Relaxed crystal structures

AgCu2SbTe4 (I-42m), relaxed in r2SCAN+rVV10:
{"group": "I-42m", "cell": {"a": 6.187, "c": 12.155}, "sites": [["Ag", "2a", 0, 0, 0], ["Cu", "4d", 0, 0.5, 0.25], ["Sb", "2b", 0, 0, 0.5], ["Te", "8i", 0.2459, 0.2459, 0.1419]]}

AgCu2SbTe4 (I-4), relaxed in r2SCAN+rVV10:
{"group": "I-4", "cell": {"a": 6.182, "c": 12.172}, "sites": [["Cu", "2a", 0, 0, 0], ["Sb", "2b", 0, 0, 0.5], ["Cu", "2c", 0, 0.5, 0.25], ["Ag", "2d", 0, 0.5, 0.75], ["Te", "8g", 0.2162, 0.2438, 0.1299]]}

AgCuZnGeTe4 (I-4), relaxed in r2SCAN+rVV10:
{"group": "I-4", "cell": {"a": 6.1, "c": 12.218}, "sites": [["Ag", "2a", 0, 0, 0], ["Cu", "2b", 0, 0, 0.5], ["Zn", "2c", 0, 0.5, 0.25], ["Ge", "2d", 0, 0.5, 0.75], ["Te", "8g", 0.2345, 0.2393, 0.6235]]}

AgCuZnGeTe4 (I-4), relaxed in r2SCAN+rVV10:
{"group": "I-4", "cell": {"a": 6.172, "c": 11.908}, "sites": [["Ag", "2a", 0, 0, 0], ["Ge", "2b", 0, 0, 0.5], ["Cu", "2c", 0, 0.5, 0.25], ["Zn", "2d", 0, 0.5, 0.75], ["Te", "8g", 0.2535, 0.2653, 0.1318]]}
